Relaxed surfaces of ScGeO (P4/nmm)

Miller indices refer to the conventional cell with roughly a = 3.8 Å, c = 6.8 Å. A slab's termination, or an adsorbate's site, needn't be the most stable one. Unless it was free, the lattice is the bulk crystal's, which may come from another functional.

A (213) slab (16 Ge, 16 O and 16 Sc atoms), relaxed in r2SCAN:
48
Lattice="8.2968 0 0 -1.6594 8.4366 0 0 0 25.1591" pbc="T T F"
Ge 4.934 4.242 7.278
O 3.531 8.362 7.579
Sc 5.105 7.19 7.684
O 7.7 0.406 8.146
Ge 7.095 4.944 8.227
Sc 6.118 1.669 8.347
O 2.14 0.929 8.884
Ge 1.194 5.141 8.893
Sc 2.037 8.137 8.915
Ge 3.829 5.376 9.387
O 4.566 1.44 9.614
Sc 2.867 2.648 9.754
Sc 0.427 0.636 9.906
O 7.057 1.969 10.149
Ge 6.231 6.159 10.244
O 1.239 2.344 10.941
Ge 0.454 6.56 10.902
Sc -0.375 3.659 11.021
Sc 5.437 1.64 11.487
O 3.733 2.84 11.628
Ge 2.893 7.162 11.593
O 6.23 3.401 12.218
Ge 5.385 7.625 12.2
Sc 4.559 4.645 12.299
Sc 2.078 2.585 12.86
O 0.408 3.828 12.941
Ge -0.407 8.042 12.96
O 2.905 4.389 13.531
Ge 3.745 0.068 13.566
Sc 1.2 5.59 13.672
Sc 7.013 3.571 14.138
O 5.398 4.885 14.218
Ge 6.184 0.67 14.257
Ge 0.406 1.071 14.915
O -0.42 5.26 15.01
Sc 6.211 6.593 15.253
Sc 3.771 4.581 15.405
O 2.072 5.79 15.545
Ge 2.808 1.853 15.772
Sc 2.941 7.529 16.244
Ge 5.444 2.089 16.266
O 4.498 6.3 16.275
Sc 0.52 5.56 16.812
Ge 7.84 2.286 16.933
O -1.062 6.824 17.013
Sc 1.533 0.039 17.475
O 1.447 7.304 17.58
Ge 1.703 2.987 17.881

A (214) slab (18 Ge, 18 O and 18 Sc atoms), relaxed in r2SCAN:
54
Lattice="8.2968 0 0 3.3187 9.5105 0 0 0 25.0016" pbc="T T F"
Ge 8.888 1.877 7.41
O 10.331 6.815 7.517
Sc 3.554 5.598 7.839
Ge 2.855 2.678 8.017
O 4.551 7.266 8.048
Sc 3.058 8.6 8.07
Ge 5.333 3.211 8.59
O 7.227 8.009 8.652
Ge 7.942 3.693 8.83
Sc 8.808 6.831 8.838
O 9.65 8.717 9.193
Sc 4.567 0.326 9.271
Ge 2.043 4.254 9.847
Sc 5.553 7.755 9.772
O 3.835 9.04 9.87
Sc 1.315 1.418 10.36
Ge 4.568 4.869 10.41
O 2.96 0.15 10.463
Ge 7.039 5.481 11.001
O 5.425 0.741 11.088
Sc 10.44 9.031 11.117
O 7.913 1.38 11.568
Sc 6.218 2.619 11.554
Ge 9.567 6.152 11.577
O 2.09 1.872 12.231
Sc 3.756 0.637 12.345
Ge 3.747 6.697 12.25
Sc 2.881 3.75 12.657
O 4.547 2.515 12.771
Ge 6.209 7.2 12.751
Sc 8.716 1.767 13.448
O 7.021 3.007 13.434
Ge 8.687 7.745 13.424
O 9.51 3.645 13.914
Sc 7.813 4.866 13.885
Ge 11.214 8.416 14
O 3.677 4.236 14.539
Sc 5.322 2.969 14.642
Ge 5.388 9.028 14.591
O 6.121 4.857 15.132
Ge 4.594 0.133 15.154
Sc 4.404 6.142 15.229
Sc 2.071 4.061 15.73
O 8.603 5.18 15.809
Ge 6.992 0.694 16.171
Sc 9.445 7.066 16.164
Ge 1.304 1.175 16.411
O 2.729 5.888 16.35
Sc 6.898 5.297 16.931
Ge 3.783 1.709 16.984
O 5.405 6.631 16.954
Sc 6.403 8.299 17.162
O 7.922 7.082 17.485
Ge 6.046 2.51 17.591

A (104) slab (14 Ge, 14 O and 14 Sc atoms), relaxed in r2SCAN:
42
Lattice="3.7105 0 0 0 16.3302 0 0 0 25.15" pbc="T T F"
Sc 0.928 0.306 7.561
O 0.928 2.295 7.586
Ge 0.928 10.648 7.723
O 2.783 0.534 8.254
Ge 2.783 9.152 8.257
Sc 2.783 2.662 8.453
Ge 0.928 7.225 8.985
O 0.928 15.119 8.964
Sc 0.928 13.01 9.245
Ge 2.783 5.465 9.583
O 2.783 13.471 9.953
Sc 2.783 15.562 9.961
Ge 0.928 3.861 10.489
Sc 0.928 9.782 10.692
O 0.928 11.881 10.897
Ge 2.783 2.006 11.251
O 2.783 10.167 11.541
Sc 2.783 12.234 11.757
Sc 0.928 6.431 11.986
Ge 0.928 0.262 12.085
O 0.928 8.496 12.304
O 2.783 6.771 12.846
Ge 2.783 15.005 13.065
Sc 2.783 8.837 13.164
Sc 0.928 3.034 13.393
O 0.928 5.101 13.609
Ge 0.928 13.262 13.899
O 2.783 3.386 14.253
Sc 2.783 5.485 14.458
Ge 2.783 11.407 14.661
O 0.928 1.797 15.197
Sc 0.928 16.035 15.189
Ge 0.928 9.803 15.567
Sc 2.783 2.257 15.905
O 2.783 0.149 16.186
Ge 2.783 8.042 16.165
Sc 0.928 12.606 16.697
Ge 0.928 6.116 16.893
O 0.928 14.734 16.897
Ge 2.783 4.62 17.427
O 2.783 12.973 17.564
Sc 2.783 14.962 17.589

A (112) slab (10 Ge, 10 O and 10 Sc atoms), relaxed in r2SCAN:
30
Lattice="5.2474 0 0 0 8.5982 0 0 0 24.1251" pbc="T T F"
Sc 0 0.934 7.769
Ge 1.312 3.676 7.83
Ge 3.935 3.676 7.83
O 1.267 8.071 7.91
O 3.98 8.071 7.91
Sc 0 6.538 8.422
Sc 2.624 8.053 9.403
Ge 1.314 2.226 9.987
Ge 3.933 2.226 9.987
O 1.313 6.472 9.98
O 3.935 6.472 9.98
Sc 2.624 4.911 10.449
Sc 0 6.446 11.614
Ge 1.319 0.592 12.063
Ge 3.929 0.592 12.063
O 1.313 4.891 12.063
O 3.935 4.891 12.063
Sc 0 3.337 12.511
Sc 2.624 4.872 13.676
O 1.313 3.311 14.145
O 3.935 3.311 14.145
Ge 1.314 7.557 14.138
Ge 3.933 7.557 14.138
Sc 2.624 1.73 14.722
Sc 0 3.245 15.704
O 1.267 1.712 16.215
O 3.98 1.712 16.215
Ge 1.312 6.106 16.295
Ge 3.935 6.106 16.295
Sc 0 0.251 16.356

A (203) slab (16 Ge, 16 O and 16 Sc atoms), relaxed in r2SCAN:
48
Lattice="3.7105 0 0 0 17.5922 0 0 0 26.3929" pbc="T T F"
O 0.928 0.796 7.54
Sc 2.783 1.482 8.124
Ge 2.783 4.519 8.155
Ge 0.928 13.58 8.26
Sc 0.928 16.516 8.46
O 0.928 8.548 8.904
O 2.783 17.135 8.925
Ge 2.783 12.327 9.249
Ge 0.928 3.555 9.513
Sc 2.783 9.212 9.54
Sc 0.928 6.645 9.697
O 2.783 7.342 10.331
O 0.928 16.134 10.452
Ge 2.783 2.33 10.935
Ge 0.928 11.203 10.982
Sc 2.783 16.822 11.061
Sc 0.928 14.151 11.226
O 0.928 6.134 11.71
O 2.783 14.869 11.785
Sc 2.783 6.866 12.37
Ge 0.928 1.187 12.536
Sc 0.928 4.201 12.539
Ge 2.783 10 12.52
O 2.783 4.943 13.125
O 0.928 13.807 13.268
Ge 0.928 8.749 13.873
Sc 2.783 14.549 13.854
Ge 2.783 17.563 13.856
Sc 0.928 11.884 14.023
O 0.928 3.881 14.608
O 2.783 12.616 14.683
Sc 2.783 4.599 15.167
Sc 0.928 1.928 15.332
Ge 2.783 7.547 15.411
Ge 0.928 16.42 15.458
O 2.783 2.616 15.941
O 0.928 11.408 16.062
Sc 2.783 12.105 16.696
Sc 0.928 9.538 16.853
Ge 2.783 15.195 16.88
Ge 0.928 6.423 17.144
O 0.928 1.615 17.467
O 2.783 10.202 17.489
Sc 2.783 2.234 17.933
Ge 2.783 5.17 18.133
Ge 0.928 14.231 18.238
Sc 0.928 17.268 18.269
O 2.783 0.362 18.853
